Relaxed structures from a DFT study of Mg on Sc's site next to N on O's site in Sc2O3 (Ia-3)

They can include metastable forms, forms that only their symmetry keeps from distorting, and reference structures, such as a clean host or a free molecule. Many lattices were held, and may come from another functional. Learned potentials proposed many of the starting structures, and made any amorphous part.

A supercell with the defect (1 Mg, 1 N, 47 O and 31 Sc atoms, charge +2, net moment 2 μB), relaxed in r2SCAN:
80
Lattice="0 9.8337 0 0 0 -9.8337 -9.8337 0 0" pbc="T T T"
Sc -9.829 0.01 -9.815
Sc -2.425 2.137 -9.821
Sc -4.925 4.939 -9.795
Sc -0.012 4.902 -9.83
Sc -2.448 7.032 -9.831
Sc -7.478 7.65 -9.754
Sc -4.81 0.073 -9.715
O -6.282 1.294 -8.865
O -3.544 3.636 -8.888
O -8.451 6.186 -8.881
O -1.411 8.548 -8.904
O -5.881 8.454 -8.652
O -3.97 6.32 -8.554
O -0.942 1.39 -8.539
O -8.897 3.524 -8.541
O -3.616 0.959 -8.397
O -6.21 3.987 -8.429
O -1.298 5.857 -8.447
O -8.568 8.871 -8.4
Sc -4.93 2.492 -7.694
Sc -0.03 7.364 -7.703
Sc -7.042 -0.001 -7.375
Sc -2.069 0 -7.374
Sc -7.735 4.914 -7.373
Sc -2.804 4.917 -7.376
Sc -4.93 7.342 -7.059
Sc -0.027 2.465 -7.043
O -3.611 8.87 -6.356
O -8.564 0.958 -6.343
O -1.294 3.977 -6.306
O -6.21 5.847 -6.324
O -3.969 3.513 -6.198
O -8.897 6.306 -6.206
O -0.94 8.443 -6.208
O -5.878 1.379 -6.104
O -8.448 3.641 -5.863
O -3.543 6.198 -5.865
O -6.279 8.54 -5.887
O -1.406 1.283 -5.844
Sc -7.47 2.174 -4.987
Sc -4.923 4.895 -4.957
Sc -4.802 9.767 -5.041
Sc -2.442 2.805 -4.922
Sc -0.008 4.928 -4.918
Sc -7.389 7.035 -4.916
Sc -2.423 7.694 -4.928
Sc -9.825 9.82 -4.93
O -3.606 1.301 -3.956
O -1.371 6.206 -3.978
O -8.47 8.53 -4
O -6.268 3.48 -3.92
O -8.831 1.416 -3.651
O -5.844 6.247 -3.659
O -3.94 8.414 -3.674
O -0.927 3.518 -3.631
O -3.595 4.015 -3.523
O -8.529 5.838 -3.535
O -1.28 8.9 -3.517
N -6.016 0.396 -2.908
Sc -9.812 7.362 -2.813
Sc -4.78 2.603 -2.723
Sc -2.806 0 -2.459
Sc -7.024 4.916 -2.459
Sc -2.047 4.916 -2.458
Mg -8.172 9.825 -2.447
Sc -4.786 7.233 -2.196
Sc -9.811 2.466 -2.1
O -6.105 9.389 -1.965
O -1.281 0.93 -1.398
O -8.529 3.993 -1.379
O -3.599 5.821 -1.399
O -5.842 3.588 -1.261
O -0.932 6.311 -1.285
O -8.845 8.407 -1.251
O -3.941 1.421 -1.243
O -6.273 6.357 -1.001
O -3.626 8.536 -0.966
O -8.474 1.301 -0.908
O -1.373 3.623 -0.938
Sc -7.391 2.799 0.001

A supercell with the defect (1 Mg, 1 N, 47 O and 31 Sc atoms, charge +2, net moment 2 μB), relaxed in HSE06:
80
Lattice="0 9.8337 0 0 0 -9.8337 -9.8337 0 0" pbc="T T T"
Sc -9.832 0.009 -9.813
Sc -2.423 2.139 -9.821
Sc -7.39 2.799 -9.832
Sc -4.921 4.938 -9.795
Sc -0.011 4.903 -9.83
Sc -2.448 7.031 -9.829
Sc -4.806 0.074 -9.71
Sc -7.48 7.647 -9.749
O -6.279 1.296 -8.861
O -3.543 3.636 -8.883
O -8.454 6.185 -8.876
O -1.412 8.548 -8.9
O -5.884 8.46 -8.65
O -3.969 6.317 -8.554
O -0.946 1.388 -8.539
O -8.894 3.527 -8.541
O -3.615 0.964 -8.397
O -6.21 3.985 -8.432
O -1.298 5.86 -8.448
O -8.568 8.866 -8.399
Sc -4.928 2.494 -7.693
Sc -0.031 7.364 -7.7
Sc -7.044 0 -7.374
Sc -2.071 0 -7.374
Sc -7.733 4.914 -7.373
Sc -2.801 4.917 -7.376
Sc -4.928 7.341 -7.059
Sc -0.027 2.466 -7.047
O -3.611 8.866 -6.357
O -8.565 0.964 -6.344
O -1.295 3.974 -6.304
O -6.209 5.849 -6.32
O -3.967 3.516 -6.199
O -8.894 6.304 -6.207
O -0.944 8.445 -6.208
O -5.881 1.375 -6.104
O -8.45 3.643 -5.869
O -3.542 6.197 -5.869
O -6.276 8.539 -5.891
O -1.406 1.284 -5.848
Sc -7.474 2.179 -4.993
Sc -4.92 4.896 -4.957
Sc -4.799 9.766 -5.044
Sc -2.442 2.805 -4.923
Sc -0.007 4.927 -4.919
Sc -7.389 7.035 -4.918
Sc -2.423 7.692 -4.928
Sc -9.827 9.821 -4.932
O -3.61 1.302 -3.953
O -1.37 6.207 -3.975
O -8.48 8.525 -4.003
O -6.268 3.475 -3.916
O -8.83 1.418 -3.656
O -5.843 6.241 -3.656
O -3.937 8.413 -3.676
O -0.929 3.521 -3.63
O -3.593 4.014 -3.525
O -8.528 5.84 -3.538
O -1.281 8.898 -3.518
N -6.014 0.39 -2.903
Sc -9.814 7.36 -2.813
Sc -4.777 2.607 -2.721
Sc -2.805 0 -2.46
Sc -7.026 4.916 -2.459
Sc -2.046 4.916 -2.458
Mg -8.187 9.824 -2.447
Sc -4.782 7.228 -2.198
Sc -9.812 2.468 -2.1
O -6.107 9.394 -1.972
O -1.282 0.931 -1.396
O -8.528 3.991 -1.377
O -3.597 5.823 -1.396
O -5.842 3.593 -1.262
O -0.935 6.308 -1.285
O -3.939 1.42 -1.242
O -8.842 8.404 -1.248
O -6.272 6.362 -1.002
O -3.63 8.536 -0.97
O -8.483 1.303 -0.905
O -1.371 3.623 -0.941

A supercell with the defect (1 Mg, 1 N, 47 O and 31 Sc atoms, charge +2, net moment 2 μB), relaxed in PBEsol:
80
Lattice="0 9.8337 0 0 0 -9.8337 -9.8337 0 0" pbc="T T T"
Sc -9.829 0.008 -9.813
Sc -2.424 2.13 -9.822
Sc -7.393 2.805 -9.832
Sc -4.925 4.934 -9.795
Sc -0.014 4.9 -9.83
Sc -2.448 7.025 -9.829
Sc -4.807 0.075 -9.71
Sc -7.481 7.645 -9.745
O -6.279 1.295 -8.861
O -3.546 3.633 -8.885
O -8.457 6.183 -8.874
O -1.411 8.546 -8.901
O -5.884 8.457 -8.65
O -3.97 6.314 -8.554
O -0.944 1.384 -8.539
O -8.897 3.528 -8.54
O -3.614 0.962 -8.399
O -6.211 3.985 -8.432
O -1.3 5.857 -8.449
O -8.57 8.865 -8.398
Sc -4.931 2.494 -7.697
Sc -0.033 7.363 -7.705
Sc -7.74 4.911 -7.371
Sc -2.809 4.916 -7.376
Sc -7.037 9.832 -7.374
Sc -2.066 9.832 -7.373
Sc -4.93 7.34 -7.054
Sc -0.028 2.463 -7.039
O -3.611 8.867 -6.352
O -8.565 0.961 -6.342
O -1.295 3.975 -6.303
O -6.21 5.847 -6.321
O -3.968 3.516 -6.198
O -8.897 6.3 -6.207
O -0.943 8.446 -6.208
O -5.88 1.377 -6.105
O -8.451 3.639 -5.867
O -3.545 6.197 -5.868
O -6.277 8.537 -5.892
O -1.405 1.285 -5.849
Sc -7.472 2.172 -4.989
Sc -4.924 4.896 -4.957
Sc -4.805 9.766 -5.038
Sc -2.441 2.81 -4.923
Sc -0.008 4.927 -4.917
Sc -7.392 7.027 -4.918
Sc -2.424 7.699 -4.926
Sc -9.828 9.82 -4.932
O -3.6 1.301 -3.955
O -1.37 6.207 -3.975
O -8.48 8.521 -4.009
O -6.268 3.485 -3.918
O -8.837 1.422 -3.657
O -5.845 6.246 -3.658
O -3.935 8.414 -3.674
O -0.93 3.522 -3.629
O -3.595 4.014 -3.525
O -8.529 5.838 -3.539
O -1.279 8.898 -3.519
N -5.998 0.412 -2.946
Sc -9.813 7.36 -2.818
Sc -4.78 2.6 -2.73
Sc -7.019 4.915 -2.459
Sc -2.042 4.914 -2.459
Mg -8.169 9.828 -2.451
Sc -2.812 9.832 -2.459
Sc -4.779 7.224 -2.191
Sc -9.814 2.467 -2.093
O -6.087 9.421 -1.987
O -1.281 0.928 -1.393
O -8.53 3.994 -1.377
O -3.598 5.818 -1.396
O -5.844 3.587 -1.262
O -0.935 6.306 -1.285
O -3.938 1.417 -1.243
O -8.836 8.401 -1.247
O -6.27 6.355 -1.002
O -3.631 8.533 -0.969
O -8.482 1.308 -0.9
O -1.372 3.621 -0.94

A supercell with the defect (1 Mg, 1 N, 47 O and 31 Sc atoms, charge +2, net moment 2 μB), relaxed in RPBE:
80
Lattice="0 9.8337 0 0 0 -9.8337 -9.8337 0 0" pbc="T T T"
Sc -9.826 0.009 -9.816
Sc -2.424 2.137 -9.82
Sc -4.928 4.938 -9.795
Sc -0.012 4.902 -9.83
Sc -2.449 7.032 -9.832
Sc -7.474 7.65 -9.755
Sc -4.808 0.072 -9.71
O -6.291 1.289 -8.867
O -3.537 3.639 -8.89
O -8.442 6.18 -8.884
O -1.421 8.553 -8.91
O -5.876 8.447 -8.657
O -3.974 6.327 -8.559
O -0.937 1.395 -8.542
O -8.901 3.517 -8.543
O -3.619 0.959 -8.385
O -6.208 3.989 -8.422
O -1.295 5.854 -8.44
O -8.571 8.873 -8.392
Sc -4.933 2.492 -7.691
Sc -0.03 7.362 -7.705
Sc -7.043 -0.001 -7.375
Sc -7.736 4.912 -7.372
Sc -2.805 4.916 -7.376
Sc -2.067 9.833 -7.373
Sc -4.933 7.342 -7.06
Sc -0.025 2.465 -7.04
O -3.616 8.87 -6.366
O -8.567 0.955 -6.349
O -1.291 3.979 -6.312
O -6.207 5.844 -6.332
O -3.972 3.505 -6.193
O -8.902 6.312 -6.204
O -0.937 8.436 -6.206
O -5.873 1.388 -6.098
O -8.437 3.643 -5.858
O -3.536 6.193 -5.862
O -6.289 8.544 -5.886
O -1.415 1.278 -5.838
Sc -7.465 2.169 -4.981
Sc -4.927 4.894 -4.958
Sc -4.806 9.769 -5.04
Sc -2.443 2.805 -4.921
Sc -0.007 4.927 -4.917
Sc -7.39 7.036 -4.917
Sc -2.424 7.693 -4.929
Sc -9.825 9.82 -4.93
O -3.598 1.298 -3.958
O -1.38 6.202 -3.98
O -8.46 8.533 -4.007
O -6.277 3.484 -3.916
O -8.835 1.426 -3.654
O -5.843 6.258 -3.664
O -3.941 8.406 -3.679
O -0.924 3.509 -3.633
O -3.6 4.02 -3.516
O -8.533 5.834 -3.529
O -1.273 8.903 -3.508
N -6.02 0.411 -2.932
Sc -9.811 7.362 -2.813
Sc -4.784 2.597 -2.726
Sc -7.023 4.915 -2.459
Sc -2.046 4.915 -2.459
Mg -8.169 9.828 -2.451
Sc -2.806 9.832 -2.459
Sc -4.784 7.23 -2.196
Sc -9.811 2.467 -2.098
O -6.098 9.401 -1.978
O -1.275 0.925 -1.405
O -8.534 3.998 -1.387
O -3.603 5.814 -1.405
O -5.842 3.576 -1.256
O -0.929 6.321 -1.281
O -8.837 8.399 -1.251
O -3.943 1.426 -1.238
O -6.279 6.355 -1.003
O -3.623 8.537 -0.966
O -8.463 1.297 -0.902
O -1.382 3.627 -0.935
Sc -7.391 2.798 0

A supercell with the defect (1 Mg, 1 N, 95 O and 63 Sc atoms, charge +2, net moment 2 μB), relaxed in r2SCAN:
160
Lattice="9.8337 0 -9.8337 -9.8337 -9.8337 0 -9.8337 0 -9.8337" pbc="T T T"
Sc -9.842 -9.823 -19.64
O -1.401 -1.291 -18.718
O -3.974 -3.525 -18.378
O -6.211 -5.857 -18.269
Sc -11.921 -9.822 -17.223
Sc -2.805 -4.919 -17.208
Sc -9.83 -7.37 -16.853
Sc -4.928 -2.495 -16.87
O -3.604 -0.961 -16.173
O -8.546 -8.891 -16.148
O -5.864 -8.442 -16.051
O -6.211 -3.977 -16.15
O -3.974 -6.312 -16.039
O -0.934 -1.388 -16.034
O -11.234 -8.548 -15.672
O -8.446 -6.205 -15.69
O -3.522 -3.634 -15.693
Sc -4.796 -0.068 -14.867
Sc -7.375 -7.726 -14.751
Sc -4.921 -4.934 -14.768
Sc -2.414 -2.139 -14.762
Sc -2.461 -7.03 -14.747
Sc -0.014 -4.907 -14.744
Sc -7.39 -2.795 -14.748
Sc 0.014 0 -14.743
O -13.428 -8.532 -13.79
O -3.535 -8.544 -13.811
O -6.314 -6.204 -13.803
O -1.38 -3.637 -13.806
O 1.406 -1.295 -13.811
O -8.889 -8.445 -13.463
O -10.771 -6.304 -13.462
O -0.929 -6.32 -13.463
O -5.841 -3.536 -13.486
O -3.928 -1.412 -13.499
O -6.203 -8.893 -13.366
O -3.623 -5.855 -13.361
O -8.538 -3.981 -13.367
O 1.299 -3.992 -13.363
O -1.278 -0.944 -13.352
N -15.853 -9.436 -12.741
Sc -4.918 -7.37 -12.641
Sc 0.019 -2.461 -12.635
Sc -11.91 -4.885 -12.288
Sc -7.023 -4.903 -12.305
Sc -2.078 -4.948 -12.296
Sc -2.795 0 -12.294
Sc 2.118 0 -12.292
Sc 7.013 -0.001 -12.292
Sc -9.816 -7.374 -11.95
Sc -4.784 -2.591 -12.023
Sc 0.005 -7.368 -11.922
Sc 4.915 -2.465 -11.943
O -6.111 -0.445 -11.799
O -11.112 -8.891 -11.232
O -1.292 -8.907 -11.223
O 1.296 -5.854 -11.218
O -8.536 -5.842 -11.22
O -3.605 -4.009 -11.234
O 3.63 -0.941 -11.218
O -13.763 -8.42 -11.089
O -3.989 -8.437 -11.113
O -5.858 -6.258 -11.117
O -10.765 -3.52 -11.119
O -0.941 -3.528 -11.123
O -8.845 -1.431 -11.087
O 0.944 -1.389 -11.121
O -8.429 -8.538 -10.773
O -11.215 -6.2 -10.778
O -1.385 -6.216 -10.768
O 3.52 -3.63 -10.781
O -6.269 -3.471 -10.828
O -3.614 -1.296 -10.802
O 6.299 -1.291 -10.773
Sc -12.249 -7.698 -9.821
Sc -2.469 -7.728 -9.835
Sc -7.375 -7.019 -9.831
Sc 2.442 -7.038 -9.836
Sc -9.85 -4.932 -9.837
Sc -4.922 -4.911 -9.814
Sc 0.004 -4.916 -9.828
Sc 4.913 -4.901 -9.816
Sc -12.296 -2.807 -9.836
Sc -2.444 -2.808 -9.828
Sc -7.48 -2.181 -9.752
Sc 2.459 -2.108 -9.833
Sc 0.014 0 -9.842
Sc 4.913 -0.005 -9.825
Sc -14.64 -9.759 -9.725
O -16.114 -8.546 -8.914
O -13.356 -6.203 -8.89
O -3.547 -6.202 -8.893
O -8.448 -3.648 -8.879
O 1.387 -3.628 -8.896
O -1.403 -1.284 -8.914
O -6.311 -8.537 -8.846
O -5.875 -1.376 -8.66
O -3.976 -3.516 -8.554
O -10.769 -8.445 -8.548
O -0.945 -8.441 -8.537
O -8.895 -6.306 -8.544
O 0.936 -6.311 -8.541
O 3.97 -1.393 -8.534
O -13.443 -8.879 -8.417
O -3.633 -8.885 -8.422
O -6.208 -5.844 -8.439
O -11.124 -3.98 -8.442
O -1.299 -3.973 -8.447
O -8.567 -0.962 -8.405
O 1.288 -0.941 -8.436
Sc -4.918 -7.375 -7.709
Sc -14.762 -7.34 -7.714
Sc -9.868 -2.464 -7.699
Sc 0.003 -2.463 -7.733
Sc -16.867 -9.823 -7.384
Sc -7.731 -4.921 -7.373
Sc -2.812 -4.915 -7.377
Sc 2.1 -4.917 -7.376
Sc -2.088 -0.012 -7.36
Sc 2.802 -0.01 -7.366
Sc -9.865 -7.375 -7.046
Sc -4.919 -2.456 -7.045
O -8.563 -8.877 -6.337
O -11.122 -5.857 -6.306
O -1.296 -5.856 -6.308
O -6.208 -3.988 -6.314
O -3.633 -0.947 -6.329
O -3.975 -6.315 -6.2
O -8.896 -3.534 -6.203
O 0.937 -3.52 -6.211
O -0.945 -1.392 -6.214
O -5.87 -8.455 -6.095
O -11.231 -8.546 -5.862
O -8.444 -6.194 -5.865
O -3.547 -3.629 -5.862
O -6.311 -1.297 -5.906
O 3.557 -1.286 -5.836
Sc -7.471 -7.662 -4.988
Sc -14.755 -9.829 -4.925
Sc -2.439 -7.019 -4.927
Sc -4.92 -4.92 -4.939
Sc 0.006 -4.916 -4.924
Sc -7.375 -2.815 -4.92
Sc -2.468 -2.106 -4.916
Sc -0.004 -0.015 -4.938
O -1.384 -3.617 -3.983
O 1.349 -1.299 -4
O -6.264 -6.358 -3.925
O -8.83 -8.414 -3.649
O -5.858 -3.574 -3.635
O -3.988 -1.397 -3.637
O -3.6 -5.819 -3.523
O -1.29 -0.929 -3.525
Sc 0.004 -2.47 -2.824
Sc -4.777 -7.238 -2.731
Sc -7.022 -4.931 -2.446
Mg 1.649 -0.009 -2.446
O -3.623 -3.981 -1.389
O -5.839 -6.298 -1.267
O -8.488 -8.539 -0.907
